Relaxed point defects in BaGe2O5 (Cmce)

Each is one defect in a periodic cell, named by the atoms that it adds and removes. Nearby atoms may have rearranged, and its site needn't be the most stable one. Unless it was free, the lattice is the bulk crystal's, which may come from another functional.

Ag in place of one Ba atom (AgBa11Ge24O60, charge -1), loosely relaxed in r2SCAN:
96
Lattice="-8.319 -4.937 0 8.319 -4.937 0 0 0 14.3577" pbc="T T T"
Ba -2.78 -3.333 1.153
Ba 2.781 -3.333 1.152
O -4.147 -5.815 1.332
O -1.449 -5.841 1.335
O 1.452 -5.84 1.336
O 4.148 -5.815 1.331
O -1.338 -0.952 1.329
O 1.34 -0.952 1.328
O -2.76 -8.187 1.421
O 2.761 -8.187 1.42
O 0 -3.309 1.439
Ag 0 -8.229 1.689
Ge -5.602 -4.951 1.99
Ge 0.001 -5.026 2.003
Ge 5.604 -4.952 1.991
Ge -2.768 -6.634 2.587
Ge 2.77 -6.634 2.586
Ge 0.001 -1.707 2.582
O -2.772 -4.974 3.404
O 2.777 -4.973 3.404
O 0.003 -0.046 3.403
O -4.159 -7.367 3.579
O -1.409 -7.36 3.637
O 1.413 -7.36 3.638
O 4.163 -7.367 3.577
O -1.373 -2.438 3.602
O 1.377 -2.438 3.6
O -5.559 -4.967 3.743
O 5.565 -4.968 3.743
O 0.002 -4.989 3.754
Ge 0.001 -6.624 4.589
Ge -2.771 -1.686 4.551
Ge 2.773 -1.686 4.551
Ge -2.769 -4.966 5.144
Ge 2.771 -4.966 5.144
Ge 0.001 -0.034 5.148
O 0.001 -8.205 5.749
O -2.775 -3.262 5.736
O 2.777 -3.262 5.736
O -4.201 -5.822 5.828
O 4.204 -5.823 5.827
O -1.429 -0.885 5.841
O 1.432 -0.886 5.84
O -1.341 -5.811 5.856
O 1.344 -5.811 5.857
Ba -5.543 -3.318 6.011
Ba 0 -3.31 6.012
Ba 5.546 -3.316 6.011
Ba -5.541 -6.552 8.32
Ba 5.545 -6.554 8.321
Ba 0.001 -6.549 8.345
O -1.43 -8.982 8.48
O 1.432 -8.983 8.479
O -4.194 -4.039 8.489
O -1.347 -4.039 8.495
O 1.35 -4.038 8.496
O 4.196 -4.04 8.487
O -2.776 -6.6 8.596
O 2.779 -6.6 8.595
O 0.002 -1.666 8.59
Ge 0.002 -9.831 9.177
Ge -2.772 -4.897 9.196
Ge 2.776 -4.898 9.196
Ge -2.772 -8.178 9.769
Ge 2.774 -8.179 9.769
Ge 0.002 -3.227 9.775
O 5.529 -4.913 10.55
O -5.527 -4.914 10.55
O 0.002 -4.888 10.565
O -1.374 -7.454 10.73
O 1.375 -7.454 10.727
O -1.396 -2.505 10.747
O 4.157 -2.519 10.75
O -4.157 -2.52 10.754
O 1.397 -2.505 10.75
O 0.001 -9.847 10.915
O -2.763 -4.911 10.94
O 2.766 -4.911 10.94
Ge 0.002 -8.194 11.754
Ge -2.769 -3.249 11.755
Ge 2.773 -3.25 11.754
Ge -5.525 -4.921 12.299
Ge 0.002 -4.892 12.312
Ge 5.529 -4.921 12.298
O 0.002 -6.595 12.874
O -2.786 -1.678 12.909
O 2.79 -1.678 12.909
O -1.361 -8.996 12.965
O 1.365 -8.996 12.964
O -4.109 -4.059 13.009
O 4.112 -4.058 13.007
O -1.422 -4.035 13.012
O 1.426 -4.036 13.013
Ba -2.714 -6.604 13.286
Ba 2.717 -6.602 13.286
Ba 0.002 -1.542 13.277

Ag in place of one Ba atom (AgBa11Ge24O60, charge +1), loosely relaxed in r2SCAN:
96
Lattice="-8.319 -4.937 0 8.319 -4.937 0 0 0 14.3577" pbc="T T T"
Ag -0.088 -8.359 0.804
Ba -2.761 -3.315 1.095
Ba 2.688 -3.339 1.094
O -4.262 -5.757 1.267
O 4.167 -5.778 1.322
O -1.358 -0.942 1.336
O 1.282 -0.943 1.3
O 2.741 -8.152 1.389
O -1.495 -5.886 1.371
O 1.467 -5.793 1.351
O -2.741 -8.153 1.458
O -0.043 -3.38 1.525
Ge -5.731 -4.889 1.991
Ge 5.616 -4.926 2.023
Ge -0.022 -5.128 2.116
Ge -3.02 -6.524 2.375
Ge 2.844 -6.57 2.479
Ge -0.017 -1.727 2.591
O 0.026 -7.29 3.023
O -2.633 -5.058 3.388
O 2.764 -4.976 3.41
O 0.026 -0.051 3.382
O 1.444 -7.394 3.601
O -4.073 -7.34 3.614
O 4.125 -7.336 3.584
O -1.394 -2.419 3.632
O 1.419 -2.418 3.574
O -5.481 -4.951 3.725
O 5.578 -4.916 3.775
O 0.051 -4.921 3.882
Ge -2.783 -1.663 4.571
Ge 2.771 -1.666 4.557
Ge 0.079 -6.498 4.79
Ge -2.819 -4.979 5.119
Ge 2.81 -4.946 5.143
Ge -0.018 -0.029 5.116
O -0.05 -8.166 5.68
O -2.788 -3.292 5.72
O 2.783 -3.252 5.73
O -1.413 -5.935 5.787
O -4.227 -5.819 5.834
O 4.211 -5.83 5.843
O 1.424 -0.853 5.825
O 1.405 -5.828 5.92
O -1.433 -0.861 5.859
Ba -0.009 -3.247 6.091
Ba -5.528 -3.341 6.156
Ba 5.508 -3.345 6.2
Ba -5.568 -6.559 8.399
Ba 5.53 -6.561 8.4
O -1.445 -8.985 8.534
O 1.406 -8.986 8.52
Ba -0.014 -6.556 8.473
O -4.22 -4.052 8.518
O -1.363 -4.059 8.506
O 1.329 -4.05 8.523
O 4.181 -4.054 8.529
O -2.791 -6.615 8.622
O 2.757 -6.613 8.626
O -0.018 -1.672 8.619
Ge -0.016 -9.845 9.223
Ge -2.791 -4.908 9.211
Ge 2.753 -4.909 9.225
Ge -2.792 -8.187 9.816
Ge 2.755 -8.183 9.809
Ge -0.017 -3.24 9.801
O -5.565 -4.906 10.601
O -0.02 -4.895 10.606
O 5.523 -4.909 10.61
O 1.358 -7.451 10.774
O -1.402 -7.449 10.785
O -4.174 -2.512 10.773
O -1.419 -2.512 10.762
O 1.374 -2.507 10.77
O 4.135 -2.513 10.779
O -0.022 -9.846 10.963
O -2.789 -4.908 10.952
O 2.75 -4.909 10.966
Ge -0.018 -8.192 11.787
Ge -2.795 -3.252 11.769
Ge 2.747 -3.25 11.774
Ge -5.561 -4.915 12.349
Ge -0.02 -4.898 12.353
Ge 5.512 -4.918 12.356
O -0.021 -6.604 12.924
O -2.799 -1.683 12.939
O 2.756 -1.679 12.935
O -1.371 -8.989 13.035
O 1.324 -8.988 13.03
O -4.135 -4.052 13.028
O -1.45 -4.041 13.034
O 1.405 -4.037 13.037
O 4.093 -4.046 13.041
Ba -2.763 -6.572 13.178
Ba 2.717 -6.585 13.23
Ba -0.022 -1.589 13.227

Ag in place of one Ba atom (AgBa11Ge24O60, charge -3), relaxed in r2SCAN:
96
Lattice="-8.319 -4.937 0 8.319 -4.937 0 0 0 14.3577" pbc="T T T"
Ba -2.78 -3.33 1.182
Ba 2.783 -3.33 1.182
O -4.148 -5.809 1.328
O -1.467 -5.828 1.323
O 1.47 -5.827 1.322
O 4.151 -5.81 1.327
O -1.332 -0.971 1.316
O 1.336 -0.973 1.316
O -2.771 -8.169 1.395
O 2.777 -8.168 1.394
O 0.001 -3.306 1.415
Ag 0 -8.227 1.687
Ge 0.002 -5.027 1.969
Ge -5.618 -4.937 1.956
Ge 5.622 -4.938 1.957
Ge -2.773 -6.619 2.586
Ge 2.778 -6.621 2.587
Ge 0.003 -1.709 2.581
O -2.775 -4.964 3.433
O 2.781 -4.965 3.432
O 0.003 -0.049 3.42
O -4.158 -7.359 3.593
O -1.409 -7.352 3.635
O 1.414 -7.352 3.634
O 4.164 -7.359 3.592
O -1.372 -2.437 3.612
O 1.378 -2.437 3.611
O -5.567 -4.961 3.718
O 0.003 -4.983 3.726
O 5.572 -4.961 3.718
Ge 0.002 -6.61 4.588
Ge -2.766 -1.669 4.56
Ge 2.772 -1.669 4.56
Ge -2.769 -4.948 5.179
Ge 2.773 -4.948 5.179
Ge 0.001 -0.021 5.173
O 0.003 -8.19 5.775
O -4.209 -5.809 5.845
O 4.213 -5.809 5.845
O -2.774 -3.246 5.776
O 2.779 -3.246 5.775
O -1.334 -5.8 5.869
O 1.337 -5.801 5.868
O -1.437 -0.877 5.855
O 1.439 -0.877 5.854
Ba -5.544 -3.306 5.985
Ba 0.002 -3.301 5.99
Ba 5.547 -3.306 5.985
Ba -5.544 -6.563 8.314
Ba 0.001 -6.556 8.338
Ba 5.547 -6.563 8.314
O -1.435 -8.989 8.474
O 1.438 -8.99 8.472
O -4.199 -4.048 8.484
O -1.34 -4.048 8.491
O 1.344 -4.048 8.492
O 4.202 -4.049 8.483
O -2.778 -6.613 8.577
O 2.78 -6.613 8.577
O 0.001 -1.68 8.573
Ge 0.002 -9.843 9.156
Ge -2.772 -4.91 9.175
Ge 2.776 -4.91 9.175
Ge -2.773 -8.192 9.763
Ge 2.774 -8.192 9.764
Ge 0.001 -3.241 9.771
O -5.527 -4.923 10.563
O 0 -4.896 10.583
O 5.527 -4.923 10.563
O -1.376 -7.46 10.724
O 1.374 -7.46 10.721
O -4.157 -2.527 10.749
O -1.397 -2.512 10.745
O 1.395 -2.512 10.747
O 4.155 -2.527 10.745
O 0 -9.854 10.898
O -2.764 -4.919 10.924
O 2.764 -4.919 10.924
Ge 0 -8.201 11.752
Ge -2.771 -3.259 11.754
Ge 2.772 -3.259 11.754
Ge -5.525 -4.93 12.316
Ge 0.002 -4.896 12.335
Ge 5.527 -4.93 12.316
O 0 -6.603 12.885
O -2.791 -1.689 12.921
O 2.792 -1.689 12.921
O -1.358 -9.001 12.966
O 1.36 -9.001 12.966
O -4.103 -4.063 13.01
O 4.106 -4.062 13.009
O -1.429 -4.037 13.017
O 1.431 -4.036 13.018
Ba -2.713 -6.609 13.293
Ba 2.714 -6.609 13.294
Ba 0.001 -1.548 13.282

Ag in place of one Ba atom (AgBa11Ge24O60, atomic moments summing to 0.9 μB), loosely relaxed in r2SCAN:
96
Lattice="-8.319 -4.937 0 8.319 -4.937 0 0 0 14.3577" pbc="T T T"
Ba -2.771 -3.324 1.094
Ba 2.774 -3.322 1.092
O -4.149 -5.814 1.323
O -1.443 -5.828 1.325
O 1.446 -5.829 1.326
O 4.153 -5.812 1.321
O -1.329 -0.932 1.337
O 1.332 -0.931 1.336
O -2.725 -8.185 1.42
O 2.727 -8.185 1.42
O 0.001 -3.288 1.435
Ag 0.008 -8.127 1.911
Ge -5.601 -4.952 1.996
Ge 0.001 -4.998 2
Ge 5.605 -4.951 1.996
Ge -2.797 -6.606 2.537
Ge 2.804 -6.604 2.534
Ge 0.002 -1.702 2.584
O -2.758 -4.974 3.391
O 2.759 -4.974 3.392
O 0.001 -0.052 3.429
O -4.123 -7.359 3.595
O -1.359 -7.355 3.56
O 1.363 -7.353 3.559
O 4.128 -7.358 3.591
O -1.384 -2.432 3.597
O 1.388 -2.432 3.595
O -5.55 -4.961 3.749
O 5.551 -4.961 3.749
O 0.001 -4.98 3.753
Ge -0.001 -6.586 4.633
Ge -2.774 -1.685 4.557
Ge 2.776 -1.685 4.557
Ge -2.788 -4.962 5.132
Ge 2.79 -4.962 5.132
Ge 0.001 -0.044 5.175
O 0.002 -8.196 5.729
O -2.778 -3.266 5.729
O 2.779 -3.267 5.729
O -4.203 -5.827 5.829
O -1.362 -5.845 5.822
O 1.364 -5.846 5.821
O 4.204 -5.828 5.828
O 1.437 -0.89 5.849
O -1.435 -0.889 5.851
Ba 0.001 -3.306 6.042
Ba -5.529 -3.334 6.088
Ba 5.531 -3.332 6.086
Ba -5.545 -6.561 8.351
Ba 0.001 -6.559 8.392
Ba 5.549 -6.562 8.351
O -1.427 -8.99 8.484
O 1.43 -8.991 8.483
O -1.346 -4.053 8.487
O 1.349 -4.052 8.489
O -4.194 -4.046 8.492
O 4.197 -4.047 8.49
O -2.775 -6.61 8.595
O 2.779 -6.61 8.595
O 0.002 -1.675 8.588
Ge 0.002 -9.842 9.183
Ge -2.771 -4.906 9.194
Ge 2.775 -4.906 9.194
Ge -2.772 -8.186 9.774
Ge 2.774 -8.187 9.774
Ge 0.001 -3.234 9.773
O -5.527 -4.92 10.554
O 0.001 -4.892 10.565
O 5.529 -4.92 10.553
O -1.373 -7.459 10.731
O 1.373 -7.459 10.727
O -1.399 -2.511 10.739
O 1.398 -2.511 10.743
O -4.16 -2.524 10.758
O 4.159 -2.523 10.753
O 0.001 -9.855 10.92
O -2.763 -4.916 10.937
O 2.765 -4.916 10.937
Ge 0.001 -8.201 11.758
Ge -2.769 -3.255 11.75
Ge 2.772 -3.255 11.75
Ge -5.527 -4.925 12.301
Ge 0.002 -4.894 12.311
Ge 5.53 -4.925 12.301
O 0.002 -6.598 12.873
O -2.783 -1.684 12.909
O 2.787 -1.684 12.91
O -1.361 -8.998 12.968
O 1.364 -8.997 12.967
O -4.109 -4.063 13.009
O 4.112 -4.062 13.007
O -1.422 -4.036 13.009
O 1.425 -4.038 13.011
Ba -2.714 -6.602 13.234
Ba 2.718 -6.602 13.232
Ba 0.002 -1.541 13.254
